Relaxed crystal structures

LuBe2 (Fd-3m), relaxed in r2SCAN:
{"group": "Fd-3m", "origin": 2, "cell": {"a": 6.971}, "sites": [["Lu", "8a", 0.125, 0.125, 0.125], ["Be", "16d", 0.5, 0.5, 0.5]]}
